Relaxed structures from a DFT study of these cases:
- Al vacancy in Al2Ti (Cmmm)
- Ti vacancy in Al2Ti (Cmmm)
- interstitial Al in Al2Ti (Cmmm)
- interstitial Ti in Al2Ti (Cmmm)
- Al on Ti's site in Al2Ti (Cmmm)
- Ti on Al's site in Al2Ti (Cmmm)

They can include metastable forms and reference structures, such as a clean host or a free molecule. Learned potentials proposed many of the starting structures, and made any amorphous part.

A periodic cell (Al143Ti72), relaxed in r2SCAN:
215
Lattice="-11.747 0 11.9692 11.747 0 11.9692 -11.747 12.0779 0" pbc="T T T"
Al 0.062 0 1.949
Al -1.954 2.079 1.994
Al -3.914 3.953 1.996
Al -5.874 6.038 1.996
Al -7.83 8.122 1.999
Al -9.789 10 1.972
Al -1.947 0 3.971
Al 1.958 0 3.988
Ti -3.915 1.888 3.989
Ti 0.006 1.888 3.981
Ti -5.874 4.148 3.99
Ti -1.958 4.149 3.991
Al -7.832 6.038 3.99
Al -3.916 6.039 3.993
Ti -9.789 7.931 3.987
Ti -5.873 7.929 3.991
Ti -11.741 10.19 3.981
Ti -7.838 10.19 3.981
Al -3.916 0 5.985
Al 0 0 5.981
Al 3.915 0 5.981
Al -5.876 2.081 5.989
Al -1.956 2.081 5.981
Al 1.958 2.082 5.983
Al -7.832 3.953 5.986
Al -3.916 3.954 5.985
Al 0 3.953 5.983
Al -9.789 6.039 5.985
Al -5.875 6.039 5.985
Al -1.957 6.039 5.985
Al -11.747 8.125 5.983
Al -7.832 8.125 5.983
Al -3.916 8.124 5.985
Al -13.703 9.997 5.981
Al -9.789 9.996 5.983
Al -5.876 9.997 5.981
Al -5.884 0 7.998
Al -1.958 0 7.979
Al 1.958 0 7.977
Al 5.874 0 7.979
Ti -7.838 1.888 7.988
Ti -3.917 1.888 7.98
Ti -0.001 1.889 7.98
Ti 3.916 1.889 7.98
Ti -9.789 4.147 7.982
Ti -5.873 4.149 7.978
Ti -1.957 4.148 7.979
Ti 1.958 4.147 7.977
Al -11.747 6.039 7.98
Al -7.832 6.039 7.98
Al -3.916 6.039 7.977
Al 0 6.038 7.98
Ti -13.704 7.93 7.979
Ti -9.789 7.93 7.977
Ti -5.874 7.93 7.979
Ti -1.958 7.929 7.978
Ti -15.664 10.19 7.98
Ti -11.748 10.189 7.98
Ti -7.831 10.189 7.98
Ti -3.915 10.19 7.98
Al -7.894 0 10.02
Al -3.918 0 9.976
Al -0.001 0 9.974
Al 3.917 0 9.974
Al 7.834 0 9.976
Al -9.789 2.078 9.997
Al -5.877 2.079 9.975
Al -1.96 2.084 9.976
Al 1.958 2.084 9.974
Al 5.875 2.084 9.976
Al -11.748 3.956 9.97
Al -7.83 3.956 9.97
Al -3.917 3.953 9.973
Al 0 3.955 9.975
Al 3.916 3.955 9.975
Al -13.704 6.04 9.973
Al -9.789 6.039 9.976
Al -5.874 6.04 9.973
Al -1.957 6.038 9.973
Al 1.958 6.039 9.976
Al -15.664 8.125 9.973
Al -11.747 8.123 9.975
Al -7.831 8.123 9.975
Al -3.914 8.125 9.973
Al -0.001 8.122 9.97
Al -17.624 9.999 9.975
Al -13.707 9.994 9.976
Al -9.789 9.994 9.974
Al -5.872 9.994 9.976
Al -1.954 9.999 9.975
Al -5.897 0 11.969
Al -1.96 0 11.969
Al 1.958 0 11.969
Al 5.876 0 11.969
Al 9.813 0 11.969
Ti -11.767 1.916 11.969
Ti -7.811 1.916 11.969
Ti -3.926 1.885 11.969
Ti 0 1.89 11.969
Ti 3.916 1.89 11.969
Ti 7.841 1.885 11.969
Ti -9.789 4.127 11.969
Ti -1.96 4.15 11.969
Ti 1.958 4.149 11.969
Ti 5.875 4.15 11.969
Ti -13.703 4.153 11.969
Ti -5.875 4.153 11.969
Al -15.663 6.039 11.969
Al -11.744 6.037 11.969
Al -7.834 6.037 11.969
Al -3.916 6.039 11.969
Al 0.003 6.041 11.969
Al 3.913 6.041 11.969
Ti -17.622 7.925 11.969
Ti -13.707 7.928 11.969
Ti -9.789 7.929 11.969
Ti -5.872 7.928 11.969
Ti -1.956 7.925 11.969
Ti 1.958 7.951 11.969
Ti -19.558 10.162 11.969
Ti -15.673 10.192 11.969
Ti -11.747 10.188 11.969
Ti -7.831 10.188 11.969
Ti -3.906 10.192 11.969
Ti -0.02 10.162 11.969
Al -7.894 0 13.918
Al -9.789 2.078 13.941
Al -3.918 0 13.963
Al -0.001 0 13.964
Al 3.917 0 13.964
Al 7.834 0 13.963
Al -5.877 2.079 13.964
Al -1.96 2.084 13.963
Al 1.958 2.084 13.965
Al 5.875 2.084 13.963
Al -11.748 3.956 13.968
Al -7.83 3.956 13.968
Al -3.917 3.953 13.965
Al 0 3.955 13.964
Al 3.916 3.955 13.964
Al -13.704 6.04 13.966
Al -9.789 6.039 13.963
Al -5.874 6.04 13.966
Al -1.957 6.038 13.966
Al 1.958 6.039 13.963
Al -15.664 8.125 13.965
Al -11.747 8.123 13.964
Al -7.831 8.123 13.964
Al -3.914 8.125 13.965
Al -0.001 8.122 13.968
Al -17.624 9.999 13.964
Al -13.707 9.994 13.963
Al -9.789 9.994 13.965
Al -5.872 9.994 13.963
Al -1.954 9.999 13.964
Al -5.884 0 15.94
Al -1.958 0 15.959
Al 1.958 0 15.961
Al 5.874 0 15.959
Ti -7.838 1.888 15.95
Ti -3.917 1.888 15.959
Ti -0.001 1.889 15.958
Ti 3.916 1.889 15.958
Ti -9.789 4.147 15.956
Ti -5.873 4.149 15.961
Ti -1.957 4.148 15.959
Ti 1.958 4.147 15.961
Al -11.747 6.039 15.959
Al -7.832 6.039 15.959
Al -3.916 6.039 15.962
Al 0 6.038 15.959
Ti -13.704 7.93 15.959
Ti -9.789 7.93 15.961
Ti -5.874 7.93 15.959
Ti -1.958 7.929 15.961
Ti -15.664 10.19 15.959
Ti -11.748 10.189 15.958
Ti -7.831 10.189 15.958
Ti -3.915 10.19 15.959
Al -5.876 2.081 17.95
Al -3.916 0 17.954
Al 0 0 17.958
Al 3.915 0 17.958
Al -1.956 2.081 17.958
Al 1.958 2.082 17.955
Al -7.832 3.953 17.953
Al -3.916 3.954 17.954
Al 0 3.953 17.955
Al -9.789 6.039 17.954
Al -5.875 6.039 17.954
Al -1.957 6.039 17.954
Al -11.747 8.125 17.955
Al -7.832 8.125 17.955
Al -3.916 8.124 17.954
Al -13.703 9.997 17.958
Al -9.789 9.996 17.955
Al -5.876 9.997 17.958
Ti -3.915 1.888 19.949
Ti -5.874 4.148 19.948
Ti -1.958 4.149 19.947
Al -7.832 6.038 19.949
Al -3.916 6.039 19.946
Ti -5.873 7.929 19.947
Al -1.947 0 19.968
Al 1.958 0 19.95
Ti 0.006 1.888 19.957
Ti -9.789 7.931 19.951
Ti -11.741 10.19 19.957
Ti -7.838 10.19 19.957
Al -1.954 2.079 21.944
Al -3.914 3.953 21.943
Al -5.874 6.038 21.942
Al -7.83 8.122 21.94
Al 0.062 0 21.99
Al -9.789 10 21.966

A periodic cell (Al143Ti72), relaxed in r2SCAN:
215
Lattice="-11.747 0 11.9692 11.747 0 11.9692 -11.747 12.0779 0" pbc="T T T"
Al -1.924 2.067 1.995
Al -3.902 3.946 1.995
Al -5.874 6.039 1.995
Al -7.845 8.132 1.995
Al -9.823 10.011 1.995
Al -1.918 0 3.93
Al 1.918 0 3.93
Ti -3.903 1.889 3.979
Ti 0 1.941 3.986
Ti -5.871 4.147 3.986
Ti -1.951 4.156 3.997
Al -7.832 6.037 3.989
Al -3.915 6.04 3.989
Ti -9.796 7.922 3.997
Ti -5.876 7.931 3.986
Ti -11.747 10.136 3.986
Ti -7.844 10.189 3.979
Al 0 0 5.942
Al -3.897 0 5.97
Al 3.897 0 5.97
Al -5.87 2.08 5.981
Al -1.958 2.086 5.976
Al 1.958 2.086 5.976
Al -7.829 3.952 5.985
Al -3.917 3.954 5.984
Al 0 3.967 5.993
Al -9.788 6.033 5.987
Al -5.874 6.039 5.983
Al -1.959 6.045 5.987
Al -11.747 8.111 5.993
Al -7.83 8.124 5.984
Al -3.918 8.125 5.985
Al -13.705 9.992 5.976
Al -9.789 9.992 5.976
Al -5.877 9.998 5.981
Al -5.874 0 7.979
Al -1.957 0 7.97
Al 1.957 0 7.97
Al 5.874 0 7.979
Ti -7.831 1.887 7.982
Ti -3.916 1.887 7.977
Ti 0 1.885 7.96
Ti 3.916 1.887 7.977
Ti -9.785 4.149 7.982
Ti -5.874 4.148 7.979
Ti -1.962 4.149 7.977
Ti 1.962 4.149 7.977
Al -11.747 6.039 7.979
Al -7.829 6.039 7.979
Al -3.918 6.039 7.979
Al 0 6.039 7.979
Ti -13.709 7.929 7.977
Ti -9.785 7.929 7.977
Ti -5.874 7.93 7.979
Ti -1.962 7.929 7.982
Ti -15.663 10.191 7.977
Ti -11.747 10.193 7.96
Ti -7.831 10.191 7.977
Ti -3.916 10.191 7.982
Al -7.85 0 9.989
Al -3.915 0 9.972
Al 0 0 9.967
Al 3.915 0 9.972
Al 7.85 0 9.989
Al -9.789 2.086 9.983
Al -5.877 2.08 9.978
Al -1.956 2.081 9.969
Al 1.956 2.081 9.969
Al 5.877 2.08 9.978
Al -11.747 3.967 9.966
Al -7.83 3.954 9.975
Al -3.918 3.952 9.974
Al 0 3.951 9.969
Al 3.918 3.952 9.974
Al -13.706 6.045 9.972
Al -9.788 6.045 9.972
Al -5.874 6.039 9.976
Al -1.959 6.033 9.972
Al 1.959 6.033 9.972
Al -15.665 8.125 9.974
Al -11.747 8.127 9.969
Al -7.829 8.125 9.974
Al -3.917 8.124 9.975
Al 0 8.111 9.966
Al -17.624 9.998 9.978
Al -13.703 9.996 9.969
Al -9.791 9.996 9.969
Al -5.87 9.998 9.978
Al -1.958 9.992 9.983
Al -9.829 0 12.029
Al -5.877 0 11.969
Al -1.958 0 11.967
Al 1.958 0 11.967
Al 5.877 0 11.969
Al 9.829 0 12.029
Ti -11.747 1.941 11.973
Ti -7.844 1.889 11.98
Ti -3.915 1.889 11.968
Ti 0 1.887 11.969
Ti 3.915 1.889 11.968
Ti 7.844 1.889 11.98
Ti -5.876 4.147 11.973
Ti -1.958 4.144 11.968
Ti 1.958 4.144 11.968
Ti 5.876 4.147 11.973
Ti -13.698 4.156 11.962
Ti -9.796 4.156 11.962
Al -15.662 6.04 11.97
Al -11.747 6.048 11.968
Al -7.832 6.04 11.97
Al -3.915 6.037 11.97
Al 0 6.03 11.968
Al 3.915 6.037 11.97
Ti -17.623 7.931 11.973
Ti -13.705 7.934 11.968
Ti -9.789 7.934 11.968
Ti -5.871 7.931 11.973
Ti -1.951 7.922 11.962
Ti 1.951 7.922 11.962
Ti 0 10.136 11.973
Ti -19.591 10.189 11.98
Ti -15.662 10.189 11.968
Ti -11.747 10.191 11.969
Ti -7.832 10.189 11.968
Ti -3.903 10.189 11.98
Al -7.824 0 13.964
Al -3.918 0 13.964
Al 0 0 13.964
Al 3.918 0 13.964
Al 7.824 0 13.964
Al -9.823 2.067 13.964
Al -5.875 2.083 13.964
Al -1.958 2.081 13.964
Al 1.958 2.081 13.964
Al 5.875 2.083 13.964
Al -11.747 3.943 13.964
Al -7.845 3.946 13.964
Al 0 3.949 13.964
Al -3.915 3.953 13.964
Al 3.915 3.953 13.964
Al -13.7 6.044 13.964
Al -9.794 6.044 13.964
Al -5.874 6.039 13.964
Al -1.953 6.034 13.964
Al 1.953 6.034 13.964
Al -15.662 8.125 13.964
Al -11.747 8.129 13.964
Al -7.832 8.125 13.964
Al -3.902 8.132 13.964
Al 0 8.135 13.964
Al -17.622 9.995 13.964
Al -13.705 9.997 13.964
Al -9.789 9.997 13.964
Al -5.872 9.995 13.964
Al -1.924 10.011 13.964
Ti -7.844 1.889 15.948
Ti -3.903 10.189 15.948
Al -5.877 0 15.96
Al -1.958 0 15.961
Al 1.958 0 15.961
Al 5.877 0 15.96
Ti -3.915 1.889 15.961
Ti 0 1.887 15.959
Ti 3.915 1.889 15.961
Ti -5.876 4.147 15.955
Ti -1.958 4.144 15.96
Ti 1.958 4.144 15.96
Ti -9.796 4.156 15.967
Al -11.747 6.048 15.96
Al -7.832 6.04 15.959
Al -3.915 6.037 15.959
Al 0 6.03 15.96
Ti -13.705 7.934 15.96
Ti -9.789 7.934 15.96
Ti -5.871 7.931 15.955
Ti -1.951 7.922 15.967
Ti -15.662 10.189 15.961
Ti -11.747 10.191 15.959
Ti -7.832 10.189 15.961
Al -5.877 2.08 17.95
Al -5.87 9.998 17.95
Al -3.915 0 17.956
Al 0 0 17.962
Al 3.915 0 17.956
Al -1.956 2.081 17.96
Al 1.956 2.081 17.96
Al -7.83 3.954 17.953
Al -3.918 3.952 17.954
Al 0 3.951 17.959
Al -9.788 6.045 17.957
Al -5.874 6.039 17.952
Al -1.959 6.033 17.957
Al -11.747 8.127 17.959
Al -7.829 8.125 17.954
Al -3.917 8.124 17.953
Al -13.703 9.996 17.96
Al -9.791 9.996 17.96
Ti -5.874 4.148 19.949
Al -7.829 6.039 19.949
Al -3.918 6.039 19.949
Ti -5.874 7.93 19.949
Al -1.957 0 19.959
Al 1.957 0 19.959
Ti -3.916 1.887 19.951
Ti 0 1.885 19.968
Ti -1.962 4.149 19.952
Ti -9.785 7.929 19.952
Ti -11.747 10.193 19.968
Ti -7.831 10.191 19.951
Al -3.917 3.954 21.945
Al -5.874 6.039 21.945
Al -7.83 8.124 21.945
Al 0 0 21.987
Al -1.958 2.086 21.952
Al -9.789 9.992 21.952

A periodic cell (Al143Ti72), relaxed in r2SCAN:
215
Lattice="-11.747 0 11.9692 11.747 0 11.9692 -11.747 12.0779 0" pbc="T T T"
Al -1.949 2.072 1.995
Al -3.917 3.955 1.995
Al -5.889 6.049 1.995
Al -7.869 8.163 1.995
Al -11.722 12.047 1.995
Al -1.955 0.001 3.989
Ti -3.916 1.89 3.989
Ti 0.008 1.888 3.986
Ti -1.957 4.146 3.988
Ti -5.877 4.151 3.988
Al -7.836 6.049 3.983
Al -3.918 6.04 3.987
Ti -9.789 7.948 3.993
Ti -5.876 7.934 3.99
Ti -11.774 10.174 4.002
Ti -7.805 10.174 4.002
Al -9.789 12.03 3.967
Al -3.917 0.001 5.984
Al 0.002 0.002 5.98
Al 3.914 0.002 5.98
Al -5.874 2.085 5.984
Al -1.955 2.083 5.982
Al 1.958 2.073 5.98
Al -7.832 3.957 5.982
Al -3.916 3.955 5.983
Al 0.002 3.952 5.984
Al -9.789 6.042 5.981
Al -5.876 6.04 5.984
Al -1.958 6.038 5.983
Al -11.75 8.125 5.987
Al -7.828 8.125 5.987
Al -3.915 8.123 5.984
Al -13.711 9.996 5.992
Al -9.789 10 5.961
Al -5.867 9.996 5.992
Al -5.875 0.001 7.98
Al -1.956 0.001 7.979
Al 1.958 0.001 7.975
Al 5.872 0.001 7.979
Ti -7.833 1.891 7.979
Ti -3.916 1.892 7.979
Ti 0.002 1.891 7.98
Ti 3.914 1.891 7.98
Ti -9.789 4.149 7.977
Ti -5.875 4.149 7.979
Ti -1.957 4.149 7.98
Ti 1.958 4.149 7.982
Al -11.747 6.039 7.979
Al -7.832 6.039 7.979
Al -3.916 6.038 7.979
Al 0 6.039 7.98
Ti -13.706 7.928 7.983
Ti -9.789 7.932 7.975
Ti -5.873 7.928 7.983
Ti -1.959 7.928 7.976
Ti -15.663 10.19 7.979
Ti -11.744 10.188 7.971
Ti -7.834 10.188 7.971
Ti -3.916 10.19 7.979
Al -7.833 0.002 9.979
Al -3.915 0.001 9.975
Al 0.001 -0.001 9.973
Al 3.915 -0.001 9.973
Al 7.83 0.001 9.975
Al -9.789 2.073 9.979
Al -5.876 2.083 9.976
Al -1.957 2.085 9.975
Al 1.958 2.083 9.975
Al 5.873 2.085 9.975
Al -11.745 3.952 9.975
Al -7.834 3.952 9.975
Al -3.916 3.955 9.976
Al 0.001 3.957 9.977
Al 3.915 3.957 9.977
Al -13.705 6.038 9.976
Al -9.789 6.039 9.973
Al -5.873 6.038 9.976
Al -1.955 6.04 9.975
Al 1.958 6.042 9.978
Al -15.662 8.123 9.975
Al -11.746 8.124 9.973
Al -7.832 8.124 9.973
Al -3.916 8.123 9.975
Al -0.003 8.125 9.972
Al -17.614 9.996 9.967
Al -13.704 9.994 9.975
Al -9.789 9.995 9.973
Al -5.875 9.994 9.975
Al -1.964 9.996 9.967
Al -5.876 0.001 11.97
Al -1.958 0 11.969
Al 1.958 0 11.969
Al 5.873 0 11.969
Al 9.792 0.001 11.97
Ti -11.739 1.888 11.973
Ti -7.839 1.888 11.973
Ti -3.916 1.89 11.97
Ti 0.001 1.89 11.969
Ti 3.915 1.89 11.969
Ti 7.832 1.89 11.97
Ti -13.704 4.146 11.971
Ti -9.789 4.148 11.969
Ti -5.875 4.146 11.971
Ti -1.954 4.151 11.971
Ti 1.958 4.151 11.972
Ti 5.87 4.151 11.971
Al -15.665 6.04 11.972
Al -11.747 6.038 11.969
Al -7.831 6.038 11.969
Al -3.913 6.04 11.972
Al 0.004 6.049 11.976
Al 3.911 6.049 11.976
Ti -17.623 7.934 11.969
Ti -13.705 7.929 11.969
Ti -9.789 7.929 11.969
Ti -5.874 7.929 11.969
Ti -1.956 7.934 11.969
Ti 1.958 7.948 11.966
Ti -19.552 10.174 11.957
Ti -15.668 10.189 11.974
Ti -11.747 10.188 11.971
Ti -7.832 10.188 11.971
Ti -3.91 10.189 11.974
Ti -0.027 10.174 11.957
Al -21.536 12.03 11.992
Al -3.915 0.003 13.964
Al 0 0.001 13.964
Al 3.916 0.001 13.964
Al 7.831 0.003 13.964
Al -9.789 2.08 13.964
Al -5.882 2.072 13.964
Al -1.957 2.085 13.964
Al 1.958 2.085 13.964
Al 5.873 2.085 13.964
Al -11.745 3.955 13.964
Al -7.833 3.955 13.964
Al -3.915 3.955 13.964
Al 0.002 3.958 13.964
Al 3.914 3.958 13.964
Al -13.705 6.039 13.964
Al -9.789 6.04 13.964
Al -5.874 6.039 13.964
Al -1.942 6.049 13.964
Al 1.958 6.055 13.964
Al -15.665 8.123 13.964
Al -11.747 8.123 13.964
Al -7.831 8.123 13.964
Al -3.913 8.123 13.964
Al 0.038 8.163 13.964
Al -17.634 10.002 13.964
Al -13.705 9.994 13.964
Al -9.789 9.994 13.964
Al -5.873 9.994 13.964
Al -1.944 10.002 13.964
Al -19.603 12.047 13.964
Al -5.876 0.001 15.958
Al -1.958 0 15.959
Al 1.958 0 15.959
Al 5.873 0 15.959
Ti -7.839 1.888 15.955
Ti -3.916 1.89 15.959
Ti 0.001 1.89 15.959
Ti 3.915 1.89 15.959
Ti -9.789 4.148 15.959
Ti -5.875 4.146 15.957
Ti -1.954 4.151 15.957
Ti 1.958 4.151 15.956
Al -11.747 6.038 15.959
Al -7.831 6.038 15.959
Al -3.913 6.04 15.956
Al 0.004 6.049 15.952
Ti -13.705 7.929 15.959
Ti -9.789 7.929 15.959
Ti -5.874 7.929 15.959
Ti -1.956 7.934 15.959
Ti -15.668 10.189 15.955
Ti -11.747 10.188 15.957
Ti -7.832 10.188 15.957
Ti -3.91 10.189 15.955
Al -3.915 0.001 17.954
Al 0.001 -0.001 17.955
Al 3.915 -0.001 17.955
Al -5.876 2.083 17.952
Al -1.957 2.085 17.953
Al 1.958 2.083 17.953
Al -7.834 3.952 17.953
Al -3.916 3.955 17.952
Al 0.001 3.957 17.951
Al -9.789 6.039 17.955
Al -5.873 6.038 17.953
Al -1.955 6.04 17.953
Al -11.746 8.124 17.955
Al -7.832 8.124 17.955
Al -3.916 8.123 17.953
Al -13.704 9.994 17.953
Al -9.789 9.995 17.955
Al -5.875 9.994 17.953
Al -1.956 0.001 19.949
Ti -3.916 1.892 19.949
Ti 0.002 1.891 19.948
Ti -5.875 4.149 19.949
Ti -1.957 4.149 19.949
Al -7.832 6.039 19.949
Al -3.916 6.038 19.949
Ti -5.873 7.928 19.945
Al 1.958 0.001 19.953
Ti -9.789 7.932 19.953
Ti -11.744 10.188 19.957
Ti -7.834 10.188 19.957
Al 0.002 0.002 21.948
Al -1.955 2.083 21.946
Al -3.916 3.955 21.946
Al -5.876 6.04 21.945
Al -7.828 8.125 21.942
Al -9.789 10 21.967

A periodic cell (Al143Ti73, net moment 1.4 μB), relaxed in r2SCAN:
216
Lattice="-11.747 0 11.9692 11.747 0 11.9692 -11.747 12.0779 0" pbc="T T T"
Al 0.017 0 1.986
Al -1.968 2.078 2.007
Al -3.919 3.956 1.996
Al -5.874 6.043 1.995
Al -7.829 8.131 2.002
Al -9.789 10.033 1.994
Al -1.958 0 3.99
Al 1.958 0 3.99
Ti -3.916 1.889 3.992
Ti -0.01 1.893 4.01
Ti -1.962 4.15 3.994
Ti -5.875 4.154 3.988
Al -7.834 6.046 3.988
Al -3.916 6.039 3.991
Ti -9.789 7.945 3.986
Ti -5.87 7.928 3.994
Ti -11.757 10.185 4.01
Ti -7.822 10.185 4.01
Al -3.916 0 5.985
Al 0 0 5.992
Al 3.916 0 5.992
Al -5.871 2.085 5.979
Al -1.96 2.085 5.99
Al 1.958 2.084 5.994
Al -7.832 3.956 5.98
Al -3.916 3.957 5.985
Al 0.001 3.956 5.989
Al -9.789 6.039 5.985
Al -5.875 6.039 5.985
Al -1.956 6.039 5.985
Al -11.746 8.122 5.989
Al -7.832 8.122 5.989
Al -3.916 8.121 5.985
Al -13.707 9.993 5.99
Al -9.789 9.994 5.994
Al -5.871 9.993 5.99
Al -5.873 0 7.979
Al -1.957 0 7.981
Al 1.958 0 7.982
Al 5.872 0 7.981
Ti -7.822 1.893 7.959
Ti -3.915 1.889 7.978
Ti 0 1.892 7.982
Ti 3.916 1.892 7.982
Ti -9.789 4.133 7.984
Ti -5.87 4.15 7.976
Ti -1.957 4.154 7.981
Ti 1.958 4.154 7.984
Al -11.745 6.032 7.981
Al -7.834 6.032 7.981
Al -3.916 6.039 7.978
Al 0.002 6.046 7.981
Ti -13.704 7.924 7.981
Ti -9.789 7.924 7.984
Ti -5.875 7.924 7.981
Ti -1.962 7.928 7.976
Ti -15.662 10.189 7.978
Ti -11.747 10.186 7.982
Ti -7.831 10.186 7.982
Ti -3.916 10.189 7.978
Al -7.848 0 9.983
Al -3.907 0 9.972
Al 0.001 0 9.976
Al 3.915 0 9.976
Al 7.822 0 9.972
Al -9.789 2.044 9.976
Al -5.863 2.078 9.962
Al -1.955 2.086 9.974
Al 1.958 2.087 9.976
Al 5.871 2.086 9.974
Al -11.749 3.947 9.967
Al -7.829 3.947 9.967
Al -3.912 3.956 9.973
Al 0.001 3.961 9.976
Al 3.915 3.961 9.976
Al -13.704 6.035 9.974
Al -9.789 6.028 9.978
Al -5.874 6.035 9.974
Al -1.957 6.043 9.974
Al 1.958 6.05 9.978
Al -15.659 8.122 9.973
Al -11.746 8.117 9.976
Al -7.832 8.117 9.976
Al -3.919 8.122 9.973
Al -0.002 8.131 9.967
Al -17.61 10 9.962
Al -13.702 9.992 9.974
Al -9.789 9.991 9.976
Al -5.876 9.992 9.974
Al -1.968 10 9.962
Ti -9.789 0 11.969
Al -5.857 0 11.969
Al -1.953 0 11.969
Al 1.958 0 11.969
Al 5.869 0 11.969
Al 9.773 0 11.969
Ti -11.803 1.913 11.969
Ti -7.776 1.913 11.969
Ti -3.911 1.889 11.969
Ti 0.001 1.892 11.969
Ti 3.915 1.892 11.969
Ti 7.827 1.889 11.969
Ti -13.709 4.147 11.969
Ti -9.789 4.114 11.969
Ti -5.869 4.147 11.969
Ti -1.955 4.154 11.969
Ti 1.958 4.156 11.969
Ti 5.871 4.154 11.969
Al -15.663 6.039 11.969
Al -11.743 6.026 11.969
Al -7.835 6.026 11.969
Al -3.916 6.039 11.969
Al 0.004 6.052 11.969
Al 3.912 6.052 11.969
Ti -17.616 7.931 11.969
Ti -13.702 7.924 11.969
Ti -9.789 7.922 11.969
Ti -5.876 7.924 11.969
Ti -1.962 7.931 11.969
Ti 1.958 7.964 11.969
Ti -19.523 10.165 11.969
Ti -15.658 10.189 11.969
Ti -11.746 10.186 11.969
Ti -7.832 10.186 11.969
Ti -3.92 10.189 11.969
Ti -0.056 10.165 11.969
Al -7.848 0 13.955
Al -3.907 0 13.966
Al 0.001 0 13.963
Al 3.915 0 13.963
Al 7.822 0 13.966
Al -9.789 2.044 13.963
Al -5.863 2.078 13.977
Al -1.955 2.086 13.964
Al 1.958 2.087 13.963
Al 5.871 2.086 13.964
Al -11.749 3.947 13.972
Al -7.829 3.947 13.972
Al -3.912 3.956 13.966
Al 0.001 3.961 13.963
Al 3.915 3.961 13.963
Al -13.704 6.035 13.965
Al -9.789 6.028 13.961
Al -5.874 6.035 13.965
Al -1.957 6.043 13.965
Al 1.958 6.05 13.961
Al -15.659 8.122 13.966
Al -11.746 8.117 13.963
Al -7.832 8.117 13.963
Al -3.919 8.122 13.966
Al -0.002 8.131 13.972
Al -17.61 10 13.977
Al -13.702 9.992 13.964
Al -9.789 9.991 13.963
Al -5.876 9.992 13.964
Al -1.968 10 13.977
Al -5.873 0 15.96
Al -1.957 0 15.957
Al 1.958 0 15.957
Al 5.872 0 15.957
Ti -7.822 1.893 15.98
Ti -3.915 1.889 15.961
Ti 0 1.892 15.957
Ti 3.916 1.892 15.957
Ti -9.789 4.133 15.955
Ti -5.87 4.15 15.963
Ti -1.957 4.154 15.957
Ti 1.958 4.154 15.954
Al -11.745 6.032 15.957
Al -7.834 6.032 15.957
Al -3.916 6.039 15.96
Al 0.002 6.046 15.957
Ti -13.704 7.924 15.957
Ti -9.789 7.924 15.954
Ti -5.875 7.924 15.957
Ti -1.962 7.928 15.963
Ti -15.662 10.189 15.961
Ti -11.747 10.186 15.957
Ti -7.831 10.186 15.957
Ti -3.916 10.189 15.961
Al 0 0 17.947
Al 3.916 0 17.947
Al -1.96 2.085 17.948
Al 1.958 2.084 17.945
Al 0.001 3.956 17.95
Al -11.746 8.122 17.95
Al -7.832 8.122 17.95
Al -13.707 9.993 17.948
Al -9.789 9.994 17.945
Al -5.871 9.993 17.948
Al -3.916 0 17.954
Al -5.871 2.085 17.959
Al -7.832 3.956 17.958
Al -3.916 3.957 17.954
Al -9.789 6.039 17.954
Al -5.875 6.039 17.954
Al -1.956 6.039 17.954
Al -3.916 8.121 17.954
Al -1.958 0 19.948
Al 1.958 0 19.949
Ti -3.916 1.889 19.947
Ti -0.01 1.893 19.928
Ti -1.962 4.15 19.945
Al -3.916 6.039 19.948
Ti -5.87 7.928 19.945
Ti -11.757 10.185 19.928
Ti -7.822 10.185 19.928
Ti -5.875 4.154 19.95
Al -7.834 6.046 19.95
Ti -9.789 7.945 19.953
Al -1.968 2.078 21.931
Al -3.919 3.956 21.942
Al -5.874 6.043 21.943
Al -7.829 8.131 21.936
Al -9.789 10.033 21.945
Al 0.017 0 21.953
